Relaxed structures from a DFT study of HCl adsorbed on fluorinated bixbyite In2O3(111), with 10.1 F per nm²

They can include metastable forms and reference structures, such as a clean host or a free molecule. Learned potentials proposed many of the starting structures, and made any amorphous part.

A slab (ClF18HIn48O63), relaxed in r2SCAN+rVV10 with the first 40 atoms held:
131
Lattice="14.3236 0 0 -7.1618 12.4046 0 0 0 26" pbc="T T F"
O -0.072 6.263 5
O 1.769 9.211 5
O -1.705 9.331 5
O 3.417 6.011 5.369
O -3.668 6.436 5.37
O 0.243 12.359 5.369
O 10.505 0.03 5.508
O 8.788 2.981 5.468
O 1.933 3.287 5.507
O 5.347 3.3 5.468
O 7.343 6.12 5.468
O 9.039 9.083 5.508
In -0.003 8.268 5.784
In 6.966 1.944 5.857
In 9.152 5.06 5.857
In 5.36 5.396 5.857
In -1.804 5.543 5.966
In 3.259 8.071 5.965
In -1.462 11.191 5.966
In 10.611 2.016 6.104
In 3.6 2.203 6.105
In 1.517 5.307 6.093
In 7.268 8.181 6.105
In -3.327 8.433 6.094
In 1.802 11.065 6.093
In 0.326 2.225 6.333
In -5.4 11.005 6.333
In 5.066 11.575 6.333
O 1.904 0.682 6.372
O 12.775 1.308 6.37
O 6.798 10.41 6.373
O 5.116 0.781 6.595
O 11.085 4.04 6.595
O 5.277 7.579 6.595
O -0.346 4.232 6.854
O 3.665 9.989 6.854
O -3.326 10.585 6.854
O 1.596 7.308 7.069
O -1.633 7.364 7.07
O 0.03 10.133 7.069
O 7.233 2.201 7.937
O 5.439 5.052 7.94
O 8.802 5.144 7.914
O 10.539 1.804 8.224
O 3.461 2.39 8.236
O 7.455 8.188 8.227
O -3.912 8.278 8.314
O 1.947 4.899 8.389
O 1.967 11.611 8.384
O 0.305 2.005 8.492
O -5.632 11.131 8.47
O 5.301 11.672 8.466
In 10.544 4.038 8.726
In 2.043 0.833 8.825
In 5.341 1.304 8.799
In 12.578 1.342 8.783
In 5.614 7.099 8.786
In 6.854 10.196 8.849
In 7.149 4.095 8.94
In 0.035 4.181 8.99
In -3.628 10.286 8.98
In 3.541 10.318 8.973
In 8.714 1.145 9.142
In 1.798 6.971 9.12
In 8.953 6.953 9.074
In -2.038 7.394 9.116
In 3.818 4.28 9.2
In 0.223 10.446 9.153
O 5.161 9.048 9.53
O -3.271 12.325 9.459
O 6.855 0.083 9.645
O -1.927 3.401 9.555
O -0.249 6.312 9.581
O -1.647 9.487 9.569
O 1.803 9.028 9.731
O 10.809 5.908 9.75
O 3.844 6.464 9.769
O 8.938 3.252 9.901
O 5.537 3.129 9.992
O 7.116 5.942 9.954
O 1.69 0.799 10.911
O 12.698 0.923 10.879
O 7.138 10.441 10.97
O 3.651 10.806 11.04
O 8.939 7.622 11.082
O -3.93 10.194 11.14
O 0.197 4.035 11.151
O 8.953 0.895 11.334
O 3.405 4.163 11.307
F 1.755 6.371 11.308
O -1.951 7.451 11.445
O 0.08 10.499 11.534
In -1.555 2.933 11.678
F 5.867 7.488 11.697
In -3.76 12.274 11.696
In 7.008 0.157 11.833
O 5.117 0.983 11.82
In -0.312 6.17 11.783
In -1.89 9.495 11.757
In 5.268 9.558 11.764
In -7.126 12.402 11.847
In 9.245 3.026 11.948
In 3.839 6.355 11.943
In -3.741 6.492 11.906
In 1.938 9.532 11.934
In 7.503 6.178 12.012
In 10.841 0.193 12.1
F 7.205 2.82 12.228
In 5.001 3.021 12.151
F -2.16 4.958 12.336
In 8.703 9.323 12.306
O 9.199 5.034 12.428
O 3.584 8.38 12.418
F 5.67 5.157 12.499
O 11.032 2.245 12.622
In 1.738 3.753 12.557
F 0.381 8.083 12.588
F -0.015 1.984 12.925
F -2.257 11.064 13.026
F -5.484 11.43 13.022
F 5.451 11.741 13.002
F 2.874 2.141 13.06
F -3.745 8.393 13.115
F 2.363 11.256 13.231
F 6.781 9.51 13.271
F 0.355 5.1 13.48
F 2.987 5.277 13.545
F 8.13 7.441 13.518
F 7.172 0.682 13.959
H 6.521 1.431 14.231
Cl 5.446 2.776 14.585

A slab (ClF18HIn48O63), relaxed in r2SCAN+rVV10 with the first 40 atoms held:
131
Lattice="14.3236 0 0 -7.1618 12.4046 0 0 0 26" pbc="T T F"
O -0.072 6.263 5
O 1.769 9.211 5
O -1.705 9.331 5
O 3.417 6.011 5.369
O -3.668 6.436 5.37
O 0.243 12.359 5.369
O 10.505 0.03 5.508
O 8.788 2.981 5.468
O 1.933 3.287 5.507
O 5.347 3.3 5.468
O 7.343 6.12 5.468
O 9.039 9.083 5.508
In -0.003 8.268 5.784
In 6.966 1.944 5.857
In 9.152 5.06 5.857
In 5.36 5.396 5.857
In -1.804 5.543 5.966
In 3.259 8.071 5.965
In -1.462 11.191 5.966
In 10.611 2.016 6.104
In 3.6 2.203 6.105
In 1.517 5.307 6.093
In 7.268 8.181 6.105
In -3.327 8.433 6.094
In 1.802 11.065 6.093
In 0.326 2.225 6.333
In -5.4 11.005 6.333
In 5.066 11.575 6.333
O 1.904 0.682 6.372
O 12.775 1.308 6.37
O 6.798 10.41 6.373
O 5.116 0.781 6.595
O 11.085 4.04 6.595
O 5.277 7.579 6.595
O -0.346 4.232 6.854
O 3.665 9.989 6.854
O -3.326 10.585 6.854
O 1.596 7.308 7.069
O -1.633 7.364 7.07
O 0.03 10.133 7.069
O 7.258 2.196 7.905
O 5.402 5.058 7.937
O 8.801 5.154 7.918
O 10.548 1.814 8.214
O 3.449 2.362 8.2
O 7.448 8.175 8.239
O 1.972 11.617 8.337
O 1.915 4.927 8.351
O -3.924 8.286 8.367
O 0.314 2.002 8.508
O -5.609 11.152 8.493
O 5.319 11.68 8.465
In 5.354 1.275 8.732
In 12.583 1.352 8.778
In 10.502 4.032 8.757
In 5.564 7.079 8.831
In 6.865 10.191 8.818
In 2.064 0.862 8.887
In 7.151 4.075 8.909
In 0.023 4.191 8.987
In -3.588 10.298 8.98
In 3.556 10.336 8.965
In 8.729 1.157 9.091
In 8.923 6.951 9.131
In -2.051 7.382 9.129
In 0.242 10.487 9.129
In 3.768 4.282 9.152
In 1.816 6.977 9.152
O -1.954 3.405 9.529
O 5.174 9.049 9.532
O -3.234 12.331 9.532
O -0.246 6.341 9.621
O -1.593 9.472 9.57
O 6.853 0.107 9.658
O 1.814 9.062 9.716
O 10.782 5.92 9.777
O 5.53 3.072 9.879
O 7.077 5.905 9.916
O 3.817 6.418 9.893
O 8.899 3.261 9.959
O 12.755 0.943 10.892
O 1.781 0.811 11
O 3.113 3.64 11.013
O 7.177 10.447 10.956
O 3.723 10.844 11.009
O 9.079 0.847 11.147
O 0.109 4.026 11.124
O -3.836 10.149 11.141
O 8.775 7.497 11.215
F 1.758 6.413 11.398
O -2.022 7.446 11.519
O 0.126 10.585 11.529
In -1.632 2.967 11.661
F 5.856 7.424 11.696
In -1.714 9.471 11.739
In -3.649 12.241 11.749
In 0.082 0.005 11.834
In -0.328 6.156 11.812
In 5.339 9.537 11.755
In 7.169 0.227 11.87
In 4.858 2.963 11.897
In 10.526 6.436 11.948
In 1.967 9.652 11.877
In 7.376 5.88 11.971
In 10.903 0.212 12.071
O 5.242 0.964 12.066
In 9.093 2.904 12.083
F 7.01 3.469 12.125
F 5.297 5.056 12.239
In 3.776 6.529 12.226
In 8.778 9.372 12.152
F -2.184 4.962 12.374
O 3.574 8.557 12.406
In 1.648 3.511 12.467
O 9.194 4.965 12.465
F 0.289 8.184 12.505
O 11.014 2.235 12.626
F 0.047 1.994 12.934
F -5.438 11.42 13.011
F 5.543 11.623 12.965
F -2.256 10.952 13.058
F 3.095 2.172 13.216
F 6.981 9.202 13.212
F 2.352 11.356 13.19
F 2.913 4.957 13.336
F -4.107 8.196 13.267
F 7.976 1.494 13.364
F 0.33 5.033 13.447
F 7.21 6.364 14.004
H 6.178 6.627 14.335
Cl 4.673 6.907 14.683

A slab (ClF18HIn48O63), relaxed in r2SCAN+rVV10 with the first 40 atoms held:
131
Lattice="14.3236 0 0 -7.1618 12.4046 0 0 0 26" pbc="T T F"
O -0.072 6.263 5
O 1.769 9.211 5
O -1.705 9.331 5
O 3.417 6.011 5.369
O -3.668 6.436 5.37
O 0.243 12.359 5.369
O 10.505 0.03 5.508
O 8.788 2.981 5.468
O 1.933 3.287 5.507
O 5.347 3.3 5.468
O 7.343 6.12 5.468
O 9.039 9.083 5.508
In -0.003 8.268 5.784
In 6.966 1.944 5.857
In 9.152 5.06 5.857
In 5.36 5.396 5.857
In -1.804 5.543 5.966
In 3.259 8.071 5.965
In -1.462 11.191 5.966
In 10.611 2.016 6.104
In 3.6 2.203 6.105
In 1.517 5.307 6.093
In 7.268 8.181 6.105
In -3.327 8.433 6.094
In 1.802 11.065 6.093
In 0.326 2.225 6.333
In -5.4 11.005 6.333
In 5.066 11.575 6.333
O 1.904 0.682 6.372
O 12.775 1.308 6.37
O 6.798 10.41 6.373
O 5.116 0.781 6.595
O 11.085 4.04 6.595
O 5.277 7.579 6.595
O -0.346 4.232 6.854
O 3.665 9.989 6.854
O -3.326 10.585 6.854
O 1.596 7.308 7.069
O -1.633 7.364 7.07
O 0.03 10.133 7.069
O 7.242 2.177 7.924
O 5.421 5.037 7.925
O 8.789 5.137 7.926
O 10.555 1.804 8.22
O 3.433 2.369 8.216
O 7.462 8.178 8.228
O 1.901 4.914 8.365
O -3.934 8.291 8.355
O 1.988 11.627 8.375
O 0.311 1.997 8.507
O -5.606 11.142 8.494
O 5.321 11.67 8.47
In 5.361 1.282 8.738
In 12.58 1.348 8.79
In 10.481 4.007 8.803
In 5.598 7.083 8.773
In 6.873 10.192 8.836
In 2.054 0.841 8.856
In 7.167 4.047 8.957
In 0.004 4.185 8.992
In -3.572 10.285 8.971
In 3.571 10.324 8.978
In 3.771 4.293 9.12
In 8.921 6.934 9.125
In 1.763 6.989 9.117
In -2.065 7.389 9.108
In 0.274 10.489 9.137
In 8.746 1.169 9.179
O -3.232 12.319 9.486
O -1.945 3.401 9.562
O -0.281 6.327 9.593
O 5.205 9.035 9.55
O -1.572 9.474 9.554
O 6.844 0.104 9.682
O 10.793 5.932 9.733
O 3.804 6.479 9.744
O 1.843 9.047 9.719
O 5.463 3.095 9.899
O 7.038 5.899 9.923
O 8.891 3.204 9.994
O 12.783 0.934 10.895
O 1.822 0.852 10.984
O 7.196 10.46 10.973
O 3.747 10.783 11.044
O -3.796 10.148 11.144
O 0.156 4.055 11.15
O 3.268 4.167 11.198
O 8.757 7.534 11.186
O 9.064 0.837 11.261
F 1.686 6.503 11.32
O -2.033 7.467 11.487
O 0.209 10.551 11.495
In -1.601 2.953 11.69
F 5.85 7.356 11.734
In -1.641 9.468 11.72
In -3.628 12.228 11.681
In 0.116 0.038 11.838
In -0.375 6.171 11.786
In 5.358 9.49 11.769
In 7.097 0.182 11.867
In 3.764 6.373 11.914
In 10.528 6.47 11.904
In 2.03 9.57 11.913
O 5.172 1.031 12.01
In 4.901 3.055 11.957
In 7.385 5.885 11.982
In 10.911 0.172 12.099
F 7.015 3.48 12.065
In 8.79 9.391 12.136
O 9.225 4.972 12.17
F -2.18 4.965 12.343
In 9.083 2.876 12.375
O 3.625 8.39 12.439
F 0.243 8.186 12.537
In 1.684 3.756 12.566
F 5.358 5.11 12.626
O 11.066 2.185 12.655
F 0.114 2.046 12.926
F -2.108 11.019 12.982
F -5.41 11.438 12.996
F 5.587 11.61 12.966
F 6.994 9.131 13.202
F 3.151 2.475 13.268
F -4.118 8.201 13.257
F 2.461 11.23 13.251
F 7.749 1.351 13.412
F 0.277 5.119 13.481
F 2.836 5.339 13.492
F 7.521 5.998 14.115
H 8.055 5.106 14.447
Cl 8.823 3.708 14.84

A slab (ClF18HIn48O63), relaxed in r2SCAN+rVV10 with the first 40 atoms held:
131
Lattice="14.3236 0 0 -7.1618 12.4046 0 0 0 26" pbc="T T F"
O -0.072 6.263 5
O 1.769 9.211 5
O -1.705 9.331 5
O 3.417 6.011 5.369
O -3.668 6.436 5.37
O 0.243 12.359 5.369
O 10.505 0.03 5.508
O 8.788 2.981 5.468
O 1.933 3.287 5.507
O 5.347 3.3 5.468
O 7.343 6.12 5.468
O 9.039 9.083 5.508
In -0.003 8.268 5.784
In 6.966 1.944 5.857
In 9.152 5.06 5.857
In 5.36 5.396 5.857
In -1.804 5.543 5.966
In 3.259 8.071 5.965
In -1.462 11.191 5.966
In 10.611 2.016 6.104
In 3.6 2.203 6.105
In 1.517 5.307 6.093
In 7.268 8.181 6.105
In -3.327 8.433 6.094
In 1.802 11.065 6.093
In 0.326 2.225 6.333
In -5.4 11.005 6.333
In 5.066 11.575 6.333
O 1.904 0.682 6.372
O 12.775 1.308 6.37
O 6.798 10.41 6.373
O 5.116 0.781 6.595
O 11.085 4.04 6.595
O 5.277 7.579 6.595
O -0.346 4.232 6.854
O 3.665 9.989 6.854
O -3.326 10.585 6.854
O 1.596 7.308 7.069
O -1.633 7.364 7.07
O 0.03 10.133 7.069
O 7.247 2.206 7.921
O 5.408 5.045 7.942
O 8.802 5.148 7.921
O 10.554 1.812 8.21
O 3.434 2.371 8.211
O 7.463 8.188 8.229
O 1.988 11.608 8.347
O 1.912 4.913 8.376
O -3.925 8.291 8.369
O 0.304 1.999 8.502
O -5.611 11.134 8.485
O 5.315 11.674 8.471
In 2.054 0.839 8.842
In 5.351 1.293 8.764
In 12.579 1.349 8.782
In 10.512 4.04 8.753
In 5.594 7.086 8.785
In 6.865 10.193 8.835
In 7.138 4.068 8.966
In 0.017 4.183 8.994
In -3.581 10.302 8.98
In 3.564 10.32 8.977
In 8.737 1.156 9.091
In 8.926 6.948 9.129
In 1.759 6.984 9.113
In -2.066 7.395 9.123
In 0.259 10.485 9.137
In 3.774 4.263 9.183
O -1.948 3.405 9.546
O 5.188 9.04 9.542
O -3.239 12.329 9.5
O 6.862 0.102 9.648
O -0.291 6.33 9.601
O -1.584 9.478 9.57
O 1.823 9.049 9.735
O 10.782 5.929 9.789
O 3.795 6.475 9.763
O 5.483 3.078 9.94
O 7.094 5.936 9.906
O 8.932 3.259 9.953
O 1.763 0.807 10.935
O 12.739 0.932 10.892
O 7.179 10.457 10.976
O 3.727 10.789 11.046
O 9.09 0.831 11.147
O 0.136 4.05 11.148
O -3.823 10.176 11.145
O 3.236 3.99 11.203
O 8.788 7.523 11.223
F 1.685 6.445 11.301
O -2.022 7.483 11.532
O 0.166 10.58 11.536
In -1.608 2.959 11.675
F 5.94 7.483 11.736
In -1.701 9.511 11.737
In -3.663 12.292 11.726
In 0.087 0.035 11.838
In 7.151 0.233 11.849
In -0.366 6.171 11.8
In 5.356 9.53 11.785
F 7.109 3.604 11.931
In 3.727 6.451 11.913
In 2.001 9.597 11.917
O 5.227 0.991 11.977
In 7.412 5.917 11.977
In 10.539 6.47 11.959
In 10.901 0.197 12.072
In 9.126 2.934 12.075
In 4.93 3.036 12.104
F 5.363 5.209 12.098
In 8.791 9.41 12.154
F -2.175 4.968 12.368
In 1.681 3.673 12.543
O 9.224 5.014 12.516
F 0.31 8.175 12.525
O 3.615 8.437 12.468
O 11.023 2.233 12.628
F 0.017 2.017 12.922
F -5.431 11.464 13.003
F 5.546 11.621 12.97
F 2.908 2.117 13.127
F -2.225 10.993 13.05
F 2.395 11.311 13.221
F 7.929 1.57 13.298
F -4.119 8.221 13.288
F 7.023 9.214 13.258
F 2.905 5.284 13.436
F 0.325 5.091 13.473
F 6.875 5.796 14.11
H 6.336 4.943 14.297
Cl 5.413 3.448 14.5

A slab (ClF18HIn48O63), relaxed in r2SCAN+rVV10 with the first 40 atoms held:
131
Lattice="14.3236 0 0 -7.1618 12.4046 0 0 0 26" pbc="T T F"
O -0.072 6.263 5
O 1.769 9.211 5
O -1.705 9.331 5
O 3.417 6.011 5.369
O -3.668 6.436 5.37
O 0.243 12.359 5.369
O 10.505 0.03 5.508
O 8.788 2.981 5.468
O 1.933 3.287 5.507
O 5.347 3.3 5.468
O 7.343 6.12 5.468
O 9.039 9.083 5.508
In -0.003 8.268 5.784
In 6.966 1.944 5.857
In 9.152 5.06 5.857
In 5.36 5.396 5.857
In -1.804 5.543 5.966
In 3.259 8.071 5.965
In -1.462 11.191 5.966
In 10.611 2.016 6.104
In 3.6 2.203 6.105
In 1.517 5.307 6.093
In 7.268 8.181 6.105
In -3.327 8.433 6.094
In 1.802 11.065 6.093
In 0.326 2.225 6.333
In -5.4 11.005 6.333
In 5.066 11.575 6.333
O 1.904 0.682 6.372
O 12.775 1.308 6.37
O 6.798 10.41 6.373
O 5.116 0.781 6.595
O 11.085 4.04 6.595
O 5.277 7.579 6.595
O -0.346 4.232 6.854
O 3.665 9.989 6.854
O -3.326 10.585 6.854
O 1.596 7.308 7.069
O -1.633 7.364 7.07
O 0.03 10.133 7.069
O 7.241 2.21 7.915
O 8.797 5.154 7.918
O 5.385 5.05 7.957
O 10.549 1.814 8.211
O 3.446 2.367 8.216
O 7.454 8.184 8.235
O -3.934 8.277 8.346
O 1.975 11.614 8.347
O 1.918 4.905 8.403
O 0.312 2.004 8.513
O -5.615 11.149 8.487
O 5.311 11.683 8.465
In 5.354 1.287 8.745
In 12.579 1.353 8.779
In 10.501 4.041 8.756
In 5.593 7.078 8.821
In 6.859 10.193 8.824
In 2.058 0.853 8.876
In 7.143 4.091 8.944
In 0.008 4.193 8.992
In -3.595 10.278 8.959
In 3.558 10.335 8.968
In 8.729 1.165 9.092
In 8.918 6.947 9.146
In 1.774 6.981 9.123
In -2.075 7.388 9.116
In 0.252 10.484 9.133
In 3.756 4.238 9.246
O -1.951 3.409 9.537
O 5.162 9.054 9.513
O -3.234 12.308 9.474
O -0.276 6.352 9.589
O -1.587 9.474 9.559
O 6.854 0.106 9.652
O 1.827 9.048 9.746
O 10.786 5.924 9.777
O 3.792 6.426 9.822
O 5.514 3.08 9.922
O 8.909 3.252 9.947
O 7.104 5.926 9.941
O 12.742 0.945 10.885
O 1.811 0.802 10.997
O 7.177 10.484 10.954
O 3.717 10.824 11.033
O 0.098 4.097 11.15
O -3.832 10.121 11.114
O 9.078 0.845 11.151
O 3.154 3.539 11.214
O 8.797 7.54 11.211
F 1.729 6.374 11.323
O -2.036 7.476 11.509
O 0.146 10.584 11.529
F 5.832 7.528 11.572
In -1.63 2.975 11.669
In -1.703 9.486 11.725
In -3.631 12.184 11.657
In 0.093 0.046 11.837
In -0.372 6.202 11.778
In 5.355 9.592 11.783
In 7.15 0.226 11.854
In 1.991 9.649 11.914
O 5.197 0.947 11.985
In 5.027 3.014 12.018
F 7.088 3.612 12.043
F 5.265 5.168 12.011
In 7.386 5.955 12.044
In 10.525 6.467 11.965
In 3.799 6.618 11.971
In 10.899 0.222 12.069
In 9.119 2.941 12.075
In 8.771 9.389 12.172
F -2.167 4.981 12.382
In 1.627 3.794 12.546
O 9.241 4.988 12.461
F 0.319 8.182 12.48
O 11.017 2.24 12.633
O 3.607 8.556 12.55
F 0.005 2.036 12.879
F -2.249 10.949 13.046
F -5.42 11.431 13
F 5.541 11.654 12.969
F 6.967 9.265 13.221
F 2.358 11.363 13.209
F 7.891 1.566 13.302
F 2.961 5.311 13.349
F -4.09 8.239 13.274
F 0.326 5.206 13.489
F 6.919 6.414 13.886
F 2.304 2.586 14.158
H 3.333 2.775 14.399
Cl 4.942 3.047 14.486

A slab (ClF18HIn48O63), relaxed in r2SCAN+rVV10 with the first 40 atoms held:
131
Lattice="14.3236 0 0 -7.1618 12.4046 0 0 0 26" pbc="T T F"
O -0.072 6.263 5
O 1.769 9.211 5
O -1.705 9.331 5
O 3.417 6.011 5.369
O -3.668 6.436 5.37
O 0.243 12.359 5.369
O 10.505 0.03 5.508
O 8.788 2.981 5.468
O 1.933 3.287 5.507
O 5.347 3.3 5.468
O 7.343 6.12 5.468
O 9.039 9.083 5.508
In -0.003 8.268 5.784
In 6.966 1.944 5.857
In 9.152 5.06 5.857
In 5.36 5.396 5.857
In -1.804 5.543 5.966
In 3.259 8.071 5.965
In -1.462 11.191 5.966
In 10.611 2.016 6.104
In 3.6 2.203 6.105
In 1.517 5.307 6.093
In 7.268 8.181 6.105
In -3.327 8.433 6.094
In 1.802 11.065 6.093
In 0.326 2.225 6.333
In -5.4 11.005 6.333
In 5.066 11.575 6.333
O 1.904 0.682 6.372
O 12.775 1.308 6.37
O 6.798 10.41 6.373
O 5.116 0.781 6.595
O 11.085 4.04 6.595
O 5.277 7.579 6.595
O -0.346 4.232 6.854
O 3.665 9.989 6.854
O -3.326 10.585 6.854
O 1.596 7.308 7.069
O -1.633 7.364 7.07
O 0.03 10.133 7.069
O 7.231 2.206 7.917
O 5.455 5.066 7.945
O 8.796 5.162 7.93
O 10.549 1.807 8.209
O 3.442 2.374 8.217
O 7.476 8.17 8.254
O 1.973 11.617 8.341
O 1.917 4.915 8.35
O -3.935 8.277 8.38
O 0.318 1.996 8.497
O -5.604 11.142 8.49
O 5.306 11.678 8.461
In 5.354 1.289 8.738
In 12.582 1.354 8.763
In 10.5 4.022 8.761
In 5.627 7.091 8.814
In 6.861 10.202 8.809
In 2.061 0.843 8.857
In 7.168 4.087 8.962
In 0.021 4.185 8.984
In -3.586 10.279 8.992
In 3.552 10.328 8.966
In 8.725 1.152 9.099
In 3.78 4.304 9.119
In 1.768 6.992 9.114
In -2.079 7.376 9.125
In 0.252 10.492 9.135
In 8.939 6.943 9.216
O -1.937 3.4 9.531
O 5.187 9.054 9.519
O -3.229 12.314 9.502
O -0.274 6.321 9.575
O -1.591 9.494 9.555
O 6.839 0.116 9.67
O 3.808 6.485 9.736
O 1.822 9.057 9.715
O 10.773 5.884 9.788
O 5.473 3.105 9.896
O 8.898 3.204 9.938
O 7.127 5.917 10.012
O 12.775 0.934 10.857
O 7.164 10.5 10.931
O 1.832 0.888 10.971
O 3.718 10.791 11.033
O 0.184 4.046 11.124
O 9.07 0.795 11.165
O 3.288 4.185 11.196
O -3.844 10.142 11.192
F 1.688 6.511 11.316
O 8.933 7.558 11.345
O -2.053 7.458 11.401
O 0.19 10.575 11.497
F 5.809 7.39 11.618
In -1.574 2.926 11.654
In -1.649 9.452 11.719
In 5.295 9.498 11.736
In -3.633 12.233 11.698
In 0.108 0.076 11.818
In -0.376 6.185 11.769
In 7.117 0.207 11.87
In 3.777 6.383 11.917
In 1.997 9.576 11.908
O 5.194 1.031 12.043
In 4.908 3.066 11.956
In 10.575 6.316 12.011
In 10.906 0.176 12.094
In 9.099 2.838 12.07
F 7.003 3.445 12.075
In 7.41 5.936 12.124
In 8.655 9.46 12.138
F -2.117 4.893 12.286
O 9.198 4.86 12.373
O 3.58 8.395 12.434
F 0.212 8.202 12.518
O 11.04 2.2 12.598
In 1.694 3.769 12.551
F 5.371 5.124 12.65
F 0.097 2.062 12.918
F -2.118 10.999 12.988
F -5.468 11.544 12.973
F 5.559 11.717 12.965
F 3.153 2.474 13.248
F 6.82 9.309 13.176
F 2.413 11.266 13.228
F 7.926 1.459 13.359
F 0.285 5.134 13.455
F 2.843 5.339 13.489
F 7.592 6.787 13.883
F -4.781 9.262 14.104
Cl -3.117 7.092 14.296
H -4.231 8.434 14.282

A slab (ClF18HIn48O63), relaxed in r2SCAN+rVV10 with the first 40 atoms held:
131
Lattice="14.3236 0 0 -7.1618 12.4046 0 0 0 26" pbc="T T F"
O -0.072 6.263 5
O 1.769 9.211 5
O -1.705 9.331 5
O 3.417 6.011 5.369
O -3.668 6.436 5.37
O 0.243 12.359 5.369
O 10.505 0.03 5.508
O 8.788 2.981 5.468
O 1.933 3.287 5.507
O 5.347 3.3 5.468
O 7.343 6.12 5.468
O 9.039 9.083 5.508
In -0.003 8.268 5.784
In 6.966 1.944 5.857
In 9.152 5.06 5.857
In 5.36 5.396 5.857
In -1.804 5.543 5.966
In 3.259 8.071 5.965
In -1.462 11.191 5.966
In 10.611 2.016 6.104
In 3.6 2.203 6.105
In 1.517 5.307 6.093
In 7.268 8.181 6.105
In -3.327 8.433 6.094
In 1.802 11.065 6.093
In 0.326 2.225 6.333
In -5.4 11.005 6.333
In 5.066 11.575 6.333
O 1.904 0.682 6.372
O 12.775 1.308 6.37
O 6.798 10.41 6.373
O 5.116 0.781 6.595
O 11.085 4.04 6.595
O 5.277 7.579 6.595
O -0.346 4.232 6.854
O 3.665 9.989 6.854
O -3.326 10.585 6.854
O 1.596 7.308 7.069
O -1.633 7.364 7.07
O 0.03 10.133 7.069
O 7.242 2.195 7.92
O 5.434 5.051 7.936
O 8.789 5.143 7.924
O 10.556 1.81 8.213
O 3.438 2.373 8.217
O 7.465 8.165 8.242
O 1.907 4.915 8.357
O -3.939 8.284 8.355
O 1.978 11.61 8.352
O 0.321 1.996 8.505
O -5.606 11.15 8.49
O 5.312 11.672 8.467
In 5.36 1.284 8.736
In 12.588 1.344 8.775
In 10.512 4.033 8.767
In 5.615 7.082 8.811
In 6.87 10.191 8.828
In 2.061 0.843 8.868
In 7.159 4.072 8.952
In 0.014 4.186 8.984
In -3.584 10.284 8.978
In 3.561 10.322 8.976
In 8.739 1.15 9.104
In 3.774 4.299 9.121
In 1.761 6.993 9.116
In -2.091 7.378 9.121
In 0.25 10.484 9.141
In 8.929 6.928 9.167
O -1.931 3.389 9.539
O 5.19 9.045 9.528
O -3.225 12.326 9.498
O -0.288 6.325 9.579
O -1.587 9.475 9.565
O 6.85 0.11 9.675
O 3.795 6.479 9.74
O 1.819 9.056 9.728
O 10.777 5.905 9.773
O 5.474 3.091 9.897
O 8.91 3.22 9.948
O 7.076 5.884 9.987
O 12.798 0.925 10.878
O 1.835 0.869 11.001
O 7.19 10.461 10.95
O 3.736 10.778 11.05
O 0.178 4.056 11.138
O -3.829 10.166 11.137
O 9.094 0.812 11.168
O 3.283 4.164 11.196
O 8.822 7.521 11.217
F 1.677 6.484 11.312
O -2.061 7.463 11.464
O 0.165 10.57 11.532
F 5.789 7.368 11.627
In -1.572 2.929 11.66
In -1.704 9.47 11.738
In -3.61 12.237 11.697
In 0.126 0.019 11.834
In -0.39 6.181 11.761
In 5.331 9.477 11.755
In 7.149 0.217 11.869
In 3.759 6.377 11.923
In 1.994 9.575 11.917
O 5.224 1.039 12.05
In 4.928 3.07 11.957
F 7.036 3.538 12.046
In 10.526 6.464 12.048
In 10.923 0.173 12.09
In 9.137 2.892 12.071
In 7.399 5.915 12.086
F -2.17 4.917 12.226
In 8.756 9.376 12.168
O 9.253 4.927 12.426
O 3.583 8.393 12.446
In 1.691 3.73 12.541
F 0.234 8.178 12.519
O 11.055 2.199 12.617
F 5.323 5.107 12.68
F 0.116 2.056 12.927
F -2.179 11.017 13.011
F -5.422 11.443 13.001
F 5.573 11.683 12.979
F 6.911 9.272 13.189
F 2.397 11.286 13.223
F 7.927 1.535 13.331
F 3.167 2.465 13.258
F -4.065 8.329 13.262
F 0.198 5.094 13.492
F 2.763 5.334 13.479
F 7.514 6.707 13.876
H -1.228 5.748 14.602
Cl -2.196 6.598 14.751
